Relaxed structures from a DFT study of an adlayer of NH2 on Mo/Si-terminated tetragonal MoSi2(110)

They can include metastable forms and reference structures, such as a clean host or a free molecule. Learned potentials proposed many of the starting structures, and made any amorphous part.

A slab (H14Mo28N7Si56), relaxed in rev-vdW-DF2 with the first 42 atoms held:
105
Lattice="12.0174 0 0 -6.0044 10.4182 0 0 0 22.5" pbc="T T F"
Si 10.746 0.245 6
Mo 8.155 0.744 6
Si 5.564 1.243 6
Si 3.021 1.733 6
Mo 0.43 2.232 6
Si 9.857 2.732 6
Si 7.314 3.222 6
Mo 4.723 3.721 6
Si 2.132 4.22 6
Si -0.411 4.71 6
Mo -3.002 5.209 6
Si 6.424 5.708 6
Si 3.881 6.198 6
Mo 1.29 6.697 6
Si -1.301 7.197 6
Si -3.844 7.686 6
Mo 5.583 8.186 6
Si 2.992 8.685 6
Si 0.449 9.175 6
Mo -2.142 9.674 6
Si -4.733 10.173 6
Mo 0 0 8.274
Si 9.426 0.499 8.274
Si 6.884 0.989 8.274
Mo 4.293 1.488 8.274
Si 1.702 1.988 8.274
Si -0.841 2.477 8.274
Mo 8.585 2.977 8.274
Si 5.994 3.476 8.274
Si 3.451 3.966 8.274
Mo 0.86 4.465 8.274
Si -1.731 4.964 8.274
Si 7.744 5.454 8.274
Mo 5.153 5.953 8.274
Si 2.562 6.452 8.274
Si 0.019 6.942 8.274
Mo -2.572 7.441 8.274
Si 6.854 7.941 8.274
Si 4.312 8.431 8.274
Mo 1.721 8.93 8.274
Si -0.871 9.429 8.274
Si -3.413 9.919 8.274
Mo 8.161 0.755 10.528
Mo 0.422 2.229 10.508
Mo 4.715 3.722 10.501
Mo -2.988 5.211 10.543
Si 6.426 5.7 10.541
Mo 1.293 6.696 10.511
Mo 5.578 8.187 10.504
Si 0.469 9.175 10.545
Mo -2.114 9.672 10.464
Si 10.773 0.231 10.562
Si 5.571 1.244 10.568
Si 3.029 1.709 10.575
Si 9.848 2.735 10.598
Si 7.336 3.219 10.572
Si 2.134 4.216 10.563
Si -0.411 4.721 10.569
Si 3.891 6.202 10.552
Si -1.285 7.201 10.579
Si -3.818 7.722 10.561
Si 3.007 8.686 10.577
Si -4.701 10.169 10.65
Si -0.894 9.405 12.645
Si 9.45 0.416 12.7
Mo 4.288 1.519 12.73
Si 1.686 1.933 12.74
Si 5.952 3.398 12.673
Mo 0.845 4.464 12.704
Si 7.697 5.467 12.743
Mo 5.143 5.939 12.739
Si 2.54 6.414 12.683
Si 6.788 7.825 12.658
Mo 1.711 8.937 12.717
Si -0.804 2.462 12.755
Mo -2.619 7.469 12.769
Mo -5.982 10.402 12.829
Mo 8.572 2.965 12.851
Si 6.822 0.901 13.03
Si 3.393 3.921 13.023
Si -1.706 5.043 13.011
Si -0.023 6.944 13.09
Si 4.212 8.304 13.127
Si -3.682 9.617 13.747
N 7.525 1.736 14.53
N -2.373 4.193 14.512
N 4.096 4.77 14.514
N 3.456 0.424 14.59
N 0.722 7.764 14.57
N 4.964 9.2 14.555
N -3.345 8.175 14.886
H 8.126 1.181 15.147
H 6.871 2.309 15.077
H -1.689 3.648 15.051
H 4.698 4.208 15.122
H 9.046 4.732 15.146
H 3.448 5.337 15.074
H 0.097 8.349 15.134
H 4.32 9.791 15.093
H 4.18 0.007 15.184
H 2.9 1.063 15.174
H 1.324 7.204 15.179
H -4.125 7.586 15.196
H 5.565 8.658 15.182
H -2.675 8.275 15.653

A slab (H18Mo28N9Si56), relaxed in rev-vdW-DF2 with the first 42 atoms held:
111
Lattice="12.0174 0 0 -6.0044 10.4182 0 0 0 22.5" pbc="T T F"
Si 10.746 0.245 6
Mo 8.155 0.744 6
Si 5.564 1.243 6
Si 3.021 1.733 6
Mo 0.43 2.232 6
Si 9.857 2.732 6
Si 7.314 3.222 6
Mo 4.723 3.721 6
Si 2.132 4.22 6
Si -0.411 4.71 6
Mo -3.002 5.209 6
Si 6.424 5.708 6
Si 3.881 6.198 6
Mo 1.29 6.697 6
Si -1.301 7.197 6
Si -3.844 7.686 6
Mo 5.583 8.186 6
Si 2.992 8.685 6
Si 0.449 9.175 6
Mo -2.142 9.674 6
Si -4.733 10.173 6
Mo 0 0 8.274
Si 9.426 0.499 8.274
Si 6.884 0.989 8.274
Mo 4.293 1.488 8.274
Si 1.702 1.988 8.274
Si -0.841 2.477 8.274
Mo 8.585 2.977 8.274
Si 5.994 3.476 8.274
Si 3.451 3.966 8.274
Mo 0.86 4.465 8.274
Si -1.731 4.964 8.274
Si 7.744 5.454 8.274
Mo 5.153 5.953 8.274
Si 2.562 6.452 8.274
Si 0.019 6.942 8.274
Mo -2.572 7.441 8.274
Si 6.854 7.941 8.274
Si 4.312 8.431 8.274
Mo 1.721 8.93 8.274
Si -0.871 9.429 8.274
Si -3.413 9.919 8.274
Mo 8.161 0.742 10.501
Mo 0.447 2.244 10.52
Si 9.833 2.728 10.528
Si 7.318 3.209 10.525
Mo 4.712 3.728 10.523
Mo -2.987 5.223 10.512
Mo 1.283 6.697 10.549
Mo 5.588 8.177 10.525
Mo -2.155 9.661 10.516
Si 10.736 0.253 10.566
Si 5.578 1.239 10.579
Si 3.008 1.743 10.551
Si 2.137 4.206 10.598
Si -0.407 4.708 10.592
Si 6.404 5.708 10.554
Si 3.912 6.198 10.551
Si -1.296 7.186 10.561
Si -3.855 7.69 10.56
Si 2.973 8.7 10.575
Si 0.478 9.191 10.576
Si -4.742 10.18 10.57
Si -0.899 2.489 12.625
Si 7.748 5.463 12.647
Mo 0.006 0.014 12.715
Mo 4.333 1.493 12.727
Mo 8.585 2.974 12.7
Si 6.057 3.453 12.673
Si 2.652 6.445 12.652
Si 4.313 8.536 12.705
Si -0.89 9.448 12.678
Mo 0.883 4.46 12.83
Mo 5.179 5.964 12.848
Mo -2.569 7.434 12.806
Mo 1.719 8.941 12.84
Si -3.362 9.924 12.78
Si -0.019 6.889 12.92
Si 1.794 1.963 13.008
Si 3.458 3.897 13.034
Si -1.73 4.966 13.04
Si 6.856 8.035 12.965
Si 9.443 0.575 13.068
Si 6.841 1.078 13.055
N 0.69 7.634 14.446
N 0.956 1.27 14.5
N 9.588 4.16 14.55
N 4.139 4.745 14.527
N 6.257 7.187 14.489
N 5.77 1.17 14.597
N 2.778 10.121 14.565
N 0.909 4.46 14.938
N -2.613 7.46 14.922
H 7.03 6.75 15.011
H 1.235 6.985 15.025
H -0.021 8.098 15.023
H 5.606 0.313 15.133
H 1.552 0.709 15.116
H 0.409 1.935 15.057
H -1.788 3.595 15.116
H 3.453 5.286 15.068
H 5.681 7.75 15.121
H 3.457 9.543 15.073
H 8.202 0.233 15.224
H 5.924 1.957 15.235
H 4.742 4.215 15.162
H 8.954 4.686 15.155
H 1.559 3.934 15.525
H 0.187 4.87 15.533
H -2.258 6.711 15.519
H -2.642 8.326 15.461

A slab (H18Mo28N9Si56), relaxed in rev-vdW-DF2 with the first 42 atoms held:
111
Lattice="12.0174 0 0 -6.0044 10.4182 0 0 0 22.5" pbc="T T F"
Si 10.746 0.245 6
Mo 8.155 0.744 6
Si 5.564 1.243 6
Si 3.021 1.733 6
Mo 0.43 2.232 6
Si 9.857 2.732 6
Si 7.314 3.222 6
Mo 4.723 3.721 6
Si 2.132 4.22 6
Si -0.411 4.71 6
Mo -3.002 5.209 6
Si 6.424 5.708 6
Si 3.881 6.198 6
Mo 1.29 6.697 6
Si -1.301 7.197 6
Si -3.844 7.686 6
Mo 5.583 8.186 6
Si 2.992 8.685 6
Si 0.449 9.175 6
Mo -2.142 9.674 6
Si -4.733 10.173 6
Mo 0 0 8.274
Si 9.426 0.499 8.274
Si 6.884 0.989 8.274
Mo 4.293 1.488 8.274
Si 1.702 1.988 8.274
Si -0.841 2.477 8.274
Mo 8.585 2.977 8.274
Si 5.994 3.476 8.274
Si 3.451 3.966 8.274
Mo 0.86 4.465 8.274
Si -1.731 4.964 8.274
Si 7.744 5.454 8.274
Mo 5.153 5.953 8.274
Si 2.562 6.452 8.274
Si 0.019 6.942 8.274
Mo -2.572 7.441 8.274
Si 6.854 7.941 8.274
Si 4.312 8.431 8.274
Mo 1.721 8.93 8.274
Si -0.871 9.429 8.274
Si -3.413 9.919 8.274
Mo 8.163 0.742 10.505
Si 3.042 1.725 10.542
Mo 0.417 2.236 10.543
Mo 4.722 3.703 10.509
Si -0.372 4.725 10.548
Mo 9.01 5.215 10.508
Mo 1.307 6.7 10.508
Mo 5.595 8.199 10.519
Si 2.975 8.687 10.537
Si 0.458 9.163 10.527
Mo -2.155 9.681 10.521
Si 10.742 0.25 10.598
Si 5.553 1.237 10.559
Si 9.851 2.727 10.569
Si 7.318 3.23 10.559
Si 2.121 4.235 10.567
Si 6.419 5.706 10.576
Si 3.882 6.205 10.57
Si -1.287 7.198 10.573
Si -3.864 7.685 10.575
Si -4.734 10.157 10.593
Si 1.766 2.011 12.636
Si -1.678 4.992 12.611
Si 4.28 8.455 12.636
Si 6.908 1.037 12.677
Mo 8.557 2.988 12.721
Si 3.457 4.051 12.694
Mo 5.176 5.942 12.722
Mo -2.525 7.445 12.724
Mo 1.727 8.943 12.721
Si -0.801 9.401 12.659
Mo 0.015 0.016 12.829
Mo 4.293 1.485 12.833
Mo 0.882 4.491 12.828
Si 5.971 3.489 12.902
Si -0.922 2.456 12.979
Si 7.775 5.497 12.954
Si -3.416 9.827 12.99
Si 9.401 0.568 13.072
Si 2.594 6.545 13.052
Si -0.022 7.041 13.06
Si 6.919 7.922 13.075
N 3.243 0.264 14.489
N 5.361 2.687 14.485
N -0.137 3.2 14.47
N 8.121 4.489 14.498
N 1.947 5.665 14.55
N -1.076 7.138 14.617
N 6.06 7.198 14.559
N 2.753 10.095 14.561
N 0.09 0.106 14.955
H 2.503 0.745 15.018
H 6.02 2.099 15.013
H 0.424 2.55 15.033
H 2.638 5.092 15.05
H 4.769 3.24 15.113
H -0.763 3.735 15.082
H 7.316 4.209 15.068
H 8.884 4.8 15.106
H 5.45 7.817 15.099
H 3.435 9.55 15.1
H -2.169 10.148 15.13
H 8.151 0.206 15.193
H 1.372 6.194 15.214
H -1.193 6.291 15.181
H 6.641 6.647 15.197
H -0.899 7.935 15.238
H 11.404 0.592 15.517
H -5.518 9.772 15.522

A slab (H18Mo28N9Si56), relaxed in rev-vdW-DF2 with the first 42 atoms held:
111
Lattice="12.0174 0 0 -6.0044 10.4182 0 0 0 22.5" pbc="T T F"
Si 10.746 0.245 6
Mo 8.155 0.744 6
Si 5.564 1.243 6
Si 3.021 1.733 6
Mo 0.43 2.232 6
Si 9.857 2.732 6
Si 7.314 3.222 6
Mo 4.723 3.721 6
Si 2.132 4.22 6
Si -0.411 4.71 6
Mo -3.002 5.209 6
Si 6.424 5.708 6
Si 3.881 6.198 6
Mo 1.29 6.697 6
Si -1.301 7.197 6
Si -3.844 7.686 6
Mo 5.583 8.186 6
Si 2.992 8.685 6
Si 0.449 9.175 6
Mo -2.142 9.674 6
Si -4.733 10.173 6
Mo 0 0 8.274
Si 9.426 0.499 8.274
Si 6.884 0.989 8.274
Mo 4.293 1.488 8.274
Si 1.702 1.988 8.274
Si -0.841 2.477 8.274
Mo 8.585 2.977 8.274
Si 5.994 3.476 8.274
Si 3.451 3.966 8.274
Mo 0.86 4.465 8.274
Si -1.731 4.964 8.274
Si 7.744 5.454 8.274
Mo 5.153 5.953 8.274
Si 2.562 6.452 8.274
Si 0.019 6.942 8.274
Mo -2.572 7.441 8.274
Si 6.854 7.941 8.274
Si 4.312 8.431 8.274
Mo 1.721 8.93 8.274
Si -0.871 9.429 8.274
Si -3.413 9.919 8.274
Mo 8.163 0.76 10.53
Mo 0.436 2.227 10.538
Mo 4.726 3.707 10.495
Mo -2.985 5.203 10.507
Si 3.881 6.195 10.506
Mo 1.29 6.695 10.516
Si -3.809 7.662 10.524
Mo 5.572 8.188 10.494
Si 0.476 9.168 10.549
Mo -2.127 9.687 10.523
Si 10.769 0.244 10.572
Si 5.581 1.248 10.555
Si 3.029 1.736 10.567
Si 9.835 2.748 10.568
Si 7.338 3.246 10.578
Si 2.141 4.211 10.614
Si -0.423 4.726 10.576
Si 6.441 5.701 10.582
Si -1.281 7.182 10.581
Si 3.005 8.686 10.555
Si -4.734 10.161 10.583
Si 2.639 6.396 12.649
Si 6.884 7.911 12.59
Si 9.461 0.46 12.719
Si -0.903 2.542 12.694
Si 5.931 3.501 12.669
Mo 5.157 5.963 12.719
Mo -2.577 7.424 12.71
Mo 1.753 8.953 12.706
Si -0.824 9.423 12.686
Mo 4.287 1.499 12.825
Mo 8.563 3.01 12.839
Mo 0.895 4.454 12.765
Mo -5.984 10.394 12.81
Si 1.699 1.988 12.865
Si -3.352 9.881 12.927
Si 6.893 0.931 12.955
Si -1.689 5.057 13.044
Si 4.257 8.355 12.995
Si 7.656 5.528 13.066
Si 0.024 6.925 13.097
Si 3.48 4.006 13.182
N 0.996 1.271 14.444
N 7.499 1.766 14.487
N -2.38 4.202 14.539
N 0.817 7.769 14.548
N -3.097 8.879 14.496
N 4.991 9.141 14.495
N 6.561 5.665 14.6
N 2.358 4.19 14.665
N 4.288 1.491 14.926
H 1.698 0.814 15.04
H 0.381 1.861 15.013
H 6.747 2.216 15.024
H -3.948 8.651 15.022
H 4.334 9.705 15.046
H 8.087 1.203 15.107
H -1.706 3.628 15.057
H 0.21 8.358 15.127
H 5.562 8.56 15.116
H -2.347 9.126 15.147
H 2.218 3.355 15.242
H 6.402 4.817 15.153
H 9.07 4.754 15.19
H 6.714 6.454 15.235
H 1.424 7.213 15.155
H 2.527 4.997 15.271
H 4.385 0.671 15.525
H 4.31 2.326 15.512

A slab (H18Mo28N9Si56), relaxed in rev-vdW-DF2 with the first 42 atoms held:
111
Lattice="12.0174 0 0 -6.0044 10.4182 0 0 0 22.5" pbc="T T F"
Si 10.746 0.245 6
Mo 8.155 0.744 6
Si 5.564 1.243 6
Si 3.021 1.733 6
Mo 0.43 2.232 6
Si 9.857 2.732 6
Si 7.314 3.222 6
Mo 4.723 3.721 6
Si 2.132 4.22 6
Si -0.411 4.71 6
Mo -3.002 5.209 6
Si 6.424 5.708 6
Si 3.881 6.198 6
Mo 1.29 6.697 6
Si -1.301 7.197 6
Si -3.844 7.686 6
Mo 5.583 8.186 6
Si 2.992 8.685 6
Si 0.449 9.175 6
Mo -2.142 9.674 6
Si -4.733 10.173 6
Mo 0 0 8.274
Si 9.426 0.499 8.274
Si 6.884 0.989 8.274
Mo 4.293 1.488 8.274
Si 1.702 1.988 8.274
Si -0.841 2.477 8.274
Mo 8.585 2.977 8.274
Si 5.994 3.476 8.274
Si 3.451 3.966 8.274
Mo 0.86 4.465 8.274
Si -1.731 4.964 8.274
Si 7.744 5.454 8.274
Mo 5.153 5.953 8.274
Si 2.562 6.452 8.274
Si 0.019 6.942 8.274
Mo -2.572 7.441 8.274
Si 6.854 7.941 8.274
Si 4.312 8.431 8.274
Mo 1.721 8.93 8.274
Si -0.871 9.429 8.274
Si -3.413 9.919 8.274
Mo 8.171 0.744 10.532
Si 5.532 1.25 10.543
Mo 0.419 2.217 10.531
Mo 4.727 3.714 10.516
Mo -3.002 5.209 10.516
Mo 1.286 6.704 10.516
Mo 5.594 8.201 10.53
Si 0.482 9.168 10.542
Mo -2.158 9.674 10.532
Si 10.749 0.253 10.573
Si 3.041 1.736 10.559
Si 9.862 2.737 10.58
Si 7.303 3.228 10.573
Si 2.134 4.218 10.552
Si -0.398 4.713 10.565
Si 6.411 5.705 10.565
Si 3.879 6.2 10.551
Si -1.29 7.191 10.574
Si -3.849 7.681 10.58
Si 2.971 8.682 10.559
Si -4.736 10.165 10.572
Si 6.819 1.027 12.628
Si -0.805 9.392 12.627
Si 1.736 2.01 12.668
Mo 0.864 4.487 12.726
Si -1.755 4.988 12.737
Si 7.768 5.431 12.737
Mo 5.149 5.932 12.725
Si 4.275 8.407 12.666
Mo -0.001 0 12.834
Mo 4.297 1.466 12.839
Mo 8.574 2.978 12.789
Si 3.457 4.039 12.783
Si 2.557 6.38 12.783
Mo -2.561 7.441 12.79
Mo 1.716 8.952 12.84
Si 9.467 0.536 12.921
Si -3.455 9.886 12.922
Si -0.862 2.467 13.011
Si 5.999 3.532 13.031
Si 0.014 6.886 13.033
Si 6.876 7.952 13.01
N 3.289 0.153 14.446
N 2.729 10.264 14.446
N 5.381 2.667 14.529
N -0.134 3.276 14.509
N 6.145 7.146 14.508
N 0.633 7.752 14.53
N 6.006 10.413 14.94
H 2.611 0.646 15.037
H 8.241 0.564 15.003
N 8.427 2.744 14.957
N -2.414 7.678 14.957
H 3.417 9.779 15.034
H -2.224 9.851 15.001
H 6.108 2.159 15.054
H 0.488 2.728 15.11
H -0.763 3.846 15.082
H 6.774 6.576 15.082
H 5.523 7.695 15.107
H -0.094 8.26 15.056
H 4.786 3.202 15.169
H 1.228 7.217 15.17
H 9.32 2.605 15.44
H 7.978 3.532 15.434
H -1.959 6.894 15.435
H -3.307 7.815 15.441
H -0.383 0.734 15.535
H 6.399 9.683 15.534

A slab (H22Mo28N11Si56), relaxed in rev-vdW-DF2 with the first 42 atoms held:
117
Lattice="12.0174 0 0 -6.0044 10.4182 0 0 0 22.5" pbc="T T F"
Si 10.746 0.245 6
Mo 8.155 0.744 6
Si 5.564 1.243 6
Si 3.021 1.733 6
Mo 0.43 2.232 6
Si 9.857 2.732 6
Si 7.314 3.222 6
Mo 4.723 3.721 6
Si 2.132 4.22 6
Si -0.411 4.71 6
Mo -3.002 5.209 6
Si 6.424 5.708 6
Si 3.881 6.198 6
Mo 1.29 6.697 6
Si -1.301 7.197 6
Si -3.844 7.686 6
Mo 5.583 8.186 6
Si 2.992 8.685 6
Si 0.449 9.175 6
Mo -2.142 9.674 6
Si -4.733 10.173 6
Mo 0 0 8.274
Si 9.426 0.499 8.274
Si 6.884 0.989 8.274
Mo 4.293 1.488 8.274
Si 1.702 1.988 8.274
Si -0.841 2.477 8.274
Mo 8.585 2.977 8.274
Si 5.994 3.476 8.274
Si 3.451 3.966 8.274
Mo 0.86 4.465 8.274
Si -1.731 4.964 8.274
Si 7.744 5.454 8.274
Mo 5.153 5.953 8.274
Si 2.562 6.452 8.274
Si 0.019 6.942 8.274
Mo -2.572 7.441 8.274
Si 6.854 7.941 8.274
Si 4.312 8.431 8.274
Mo 1.721 8.93 8.274
Si -0.871 9.429 8.274
Si -3.413 9.919 8.274
Si 10.765 0.247 10.534
Mo 8.149 0.731 10.527
Si 5.56 1.232 10.546
Si 3.046 1.726 10.54
Mo 0.415 2.23 10.521
Mo 4.719 3.717 10.504
Si -0.37 4.694 10.542
Mo 9.004 5.216 10.511
Mo 1.295 6.713 10.521
Si -1.296 7.202 10.545
Si 3.005 8.685 10.549
Mo -2.15 9.667 10.522
Si 9.851 2.737 10.567
Si 7.324 3.218 10.565
Si 2.141 4.215 10.592
Si 6.406 5.697 10.565
Si 3.914 6.193 10.55
Si -3.838 7.698 10.578
Mo 5.603 8.182 10.556
Si 0.434 9.179 10.58
Si -4.719 10.167 10.584
Si 1.74 1.973 12.629
Si -1.694 4.913 12.598
Si 2.586 6.396 12.636
Si 9.47 0.514 12.658
Mo 4.3 1.48 12.716
Si 5.951 3.433 12.69
Mo -2.532 7.418 12.744
Mo -0.008 0.017 12.771
Mo 8.558 2.998 12.786
Mo 0.83 4.453 12.798
Si 7.7 5.506 12.812
Mo 5.128 5.943 12.812
Si 0.023 6.998 12.842
Si 4.233 8.428 12.847
Mo 1.75 8.944 12.844
Si 6.844 0.979 12.867
Si -0.958 2.417 13.023
Si 6.931 7.968 12.953
Si -0.792 9.392 12.977
Si -3.414 9.867 13.004
Si 3.383 3.876 13.105
N 7.606 1.679 14.417
N 8.159 4.644 14.361
N 0.318 6.052 14.394
N 3.244 0.299 14.513
N -0.092 3.129 14.473
N 6.162 7.238 14.462
N 3.378 8.606 14.472
N 4.112 4.741 14.568
N 0.213 9.261 14.566
H 8.852 5.195 14.906
H -0.552 5.88 14.92
N 5.867 10.331 14.941
H 2.55 0.852 15.025
H 8.209 1.09 14.999
H 6.951 2.219 14.997
H 0.486 2.489 15.024
H 7.38 4.347 14.959
H 1.073 6.337 15.024
N -2.522 7.143 14.977
H 3.281 7.761 15.043
H 5.64 7.906 15.044
H 3.783 9.368 15.035
H -0.666 3.709 15.094
H 3.465 5.3 15.137
H 6.769 6.663 15.054
H 0.354 10.103 15.132
H 4.723 4.184 15.173
H 0.107 8.446 15.178
H -2.201 10.17 15.173
H -3.361 7.555 15.404
H -1.758 7.659 15.427
H 11.441 0.675 15.469
H -5.362 9.989 15.497

A slab (H22Mo28N11Si56), relaxed in rev-vdW-DF2 with the first 42 atoms held:
117
Lattice="12.0174 0 0 -6.0044 10.4182 0 0 0 22.5" pbc="T T F"
Si 10.746 0.245 6
Mo 8.155 0.744 6
Si 5.564 1.243 6
Si 3.021 1.733 6
Mo 0.43 2.232 6
Si 9.857 2.732 6
Si 7.314 3.222 6
Mo 4.723 3.721 6
Si 2.132 4.22 6
Si -0.411 4.71 6
Mo -3.002 5.209 6
Si 6.424 5.708 6
Si 3.881 6.198 6
Mo 1.29 6.697 6
Si -1.301 7.197 6
Si -3.844 7.686 6
Mo 5.583 8.186 6
Si 2.992 8.685 6
Si 0.449 9.175 6
Mo -2.142 9.674 6
Si -4.733 10.173 6
Mo 0 0 8.274
Si 9.426 0.499 8.274
Si 6.884 0.989 8.274
Mo 4.293 1.488 8.274
Si 1.702 1.988 8.274
Si -0.841 2.477 8.274
Mo 8.585 2.977 8.274
Si 5.994 3.476 8.274
Si 3.451 3.966 8.274
Mo 0.86 4.465 8.274
Si -1.731 4.964 8.274
Si 7.744 5.454 8.274
Mo 5.153 5.953 8.274
Si 2.562 6.452 8.274
Si 0.019 6.942 8.274
Mo -2.572 7.441 8.274
Si 6.854 7.941 8.274
Si 4.312 8.431 8.274
Mo 1.721 8.93 8.274
Si -0.871 9.429 8.274
Si -3.413 9.919 8.274
Si 10.772 0.247 10.522
Mo 8.148 0.755 10.52
Mo 0.444 2.246 10.521
Si 9.853 2.752 10.53
Mo 4.732 3.727 10.542
Mo 9.001 5.208 10.527
Mo 1.296 6.685 10.526
Si -1.326 7.18 10.537
Si -3.827 7.672 10.531
Mo 5.57 8.193 10.512
Mo -2.143 9.658 10.51
Si 5.536 1.241 10.563
Si 3.031 1.744 10.556
Si 7.298 3.228 10.582
Si 2.147 4.223 10.589
Si -0.42 4.711 10.565
Si 6.421 5.692 10.584
Si 3.886 6.196 10.575
Si 2.977 8.698 10.56
Si 0.451 9.177 10.581
Si -4.731 10.172 10.551
Si 9.503 0.519 12.634
Si -0.01 6.947 12.624
Si 6.932 7.932 12.627
Mo 4.274 1.461 12.727
Si -0.871 2.49 12.676
Mo 8.613 2.962 12.744
Si -3.416 9.923 12.722
Si 6.842 1.024 12.82
Mo 5.151 5.993 12.773
Mo -2.557 7.418 12.795
Si 4.304 8.46 12.841
Mo 1.744 8.962 12.791
Mo -5.976 10.41 12.782
Si 1.715 1.968 12.894
Si 3.376 4.015 12.949
Mo 0.852 4.462 12.872
Si -1.679 4.918 12.936
Si 2.578 6.498 12.927
Si -0.899 9.416 12.923
Si 6.012 3.471 13.009
Si 7.698 5.372 12.965
N 7.274 0.163 14.387
N 5.025 9.107 14.41
N 1.018 1.234 14.467
N 5.3 2.697 14.535
N -0.739 4.811 14.541
N 8.348 6.228 14.462
N 2.192 7.436 14.498
N -1.499 8.617 14.503
N 2.418 4.127 14.558
H 7.939 0.769 14.921
H 1.668 0.67 15.027
N 8.662 2.617 14.951
N 5.269 6.176 14.983
H 7.633 6.757 14.977
H 5.469 8.348 14.96
H 4.424 9.684 15.008
H 0.484 10.301 14.984
H 0.389 1.777 15.066
H 5.982 2.178 15.099
H 2.288 3.278 15.117
H 4.736 3.291 15.149
H -3.096 5.687 15.117
H -0.635 5.667 15.094
H 1.41 7.142 15.088
H 2.977 7.742 15.084
H -0.836 8.065 15.061
H -2.111 9.17 15.114
H -0.949 4.021 15.159
H 2.579 4.93 15.173
H 9.597 2.491 15.357
H 5.885 5.485 15.427
H 8.211 3.342 15.521
H 4.373 6.066 15.471

A slab (H22Mo28N11Si56), relaxed in rev-vdW-DF2 with the first 42 atoms held:
117
Lattice="12.0174 0 0 -6.0044 10.4182 0 0 0 22.5" pbc="T T F"
Si 10.746 0.245 6
Mo 8.155 0.744 6
Si 5.564 1.243 6
Si 3.021 1.733 6
Mo 0.43 2.232 6
Si 9.857 2.732 6
Si 7.314 3.222 6
Mo 4.723 3.721 6
Si 2.132 4.22 6
Si -0.411 4.71 6
Mo -3.002 5.209 6
Si 6.424 5.708 6
Si 3.881 6.198 6
Mo 1.29 6.697 6
Si -1.301 7.197 6
Si -3.844 7.686 6
Mo 5.583 8.186 6
Si 2.992 8.685 6
Si 0.449 9.175 6
Mo -2.142 9.674 6
Si -4.733 10.173 6
Mo 0 0 8.274
Si 9.426 0.499 8.274
Si 6.884 0.989 8.274
Mo 4.293 1.488 8.274
Si 1.702 1.988 8.274
Si -0.841 2.477 8.274
Mo 8.585 2.977 8.274
Si 5.994 3.476 8.274
Si 3.451 3.966 8.274
Mo 0.86 4.465 8.274
Si -1.731 4.964 8.274
Si 7.744 5.454 8.274
Mo 5.153 5.953 8.274
Si 2.562 6.452 8.274
Si 0.019 6.942 8.274
Mo -2.572 7.441 8.274
Si 6.854 7.941 8.274
Si 4.312 8.431 8.274
Mo 1.721 8.93 8.274
Si -0.871 9.429 8.274
Si -3.413 9.919 8.274
Si 10.773 0.231 10.546
Mo 8.15 0.747 10.524
Mo 0.452 2.223 10.518
Si 9.845 2.741 10.537
Si 7.347 3.243 10.546
Mo 4.711 3.732 10.543
Si -0.408 4.722 10.542
Mo -2.981 5.219 10.522
Mo 1.306 6.702 10.503
Si -3.823 7.666 10.525
Mo 5.57 8.168 10.532
Si 0.475 9.165 10.534
Si -4.746 10.159 10.55
Si 5.57 1.254 10.554
Si 3.025 1.731 10.573
Si 2.125 4.225 10.55
Si 6.425 5.693 10.616
Si 3.873 6.202 10.551
Si -1.28 7.195 10.639
Si 3.008 8.686 10.572
Mo -2.141 9.669 10.551
Si -0.88 2.449 12.647
Si 6.071 3.466 12.644
Si 6.894 7.908 12.622
Si 9.501 0.534 12.65
Mo 0.836 4.468 12.748
Si 2.502 6.482 12.728
Si -0.747 9.388 12.676
Mo 4.316 1.494 12.787
Mo 8.604 2.989 12.79
Si -1.73 4.984 12.82
Mo 1.762 8.954 12.773
Si -3.447 9.997 12.795
Mo -5.986 10.397 12.79
Si 6.835 1.008 12.914
Si 3.338 3.889 12.853
Mo 5.171 5.929 12.867
Mo -2.526 7.458 12.854
Si 1.714 1.987 12.974
Si 4.278 8.315 13.021
Si 7.694 5.509 13.084
Si 0.063 6.964 13.093
N 7.595 1.66 14.441
N -2.27 4.188 14.41
N 3.99 4.633 14.379
N -3.108 9.11 14.366
N 0.97 1.272 14.504
N 4.905 9.234 14.476
N 6.672 5.738 14.625
N -1.009 7.044 14.592
N 4.327 1.437 14.9
H -1.418 3.834 14.889
H 3.281 5.113 14.943
H -3.935 8.868 14.922
H -2.388 9.562 14.949
H 8.069 0.921 14.992
H 6.986 2.222 15.045
H 4.502 3.957 14.959
N 0.688 4.351 14.978
N 1.891 9.221 14.979
H 4.158 9.744 14.972
H 1.566 0.707 15.116
H 0.356 1.869 15.068
H 9.17 4.705 15.081
H -1.069 6.183 15.144
H 6.445 4.936 15.221
H 6.893 6.55 15.208
H -0.9 7.847 15.217
H 5.477 8.719 15.151
H 1.38 3.716 15.391
H 0.883 5.257 15.419
H 2.348 8.426 15.441
H 0.96 9.267 15.411
H 5.152 1.327 15.491
H 3.515 1.582 15.504
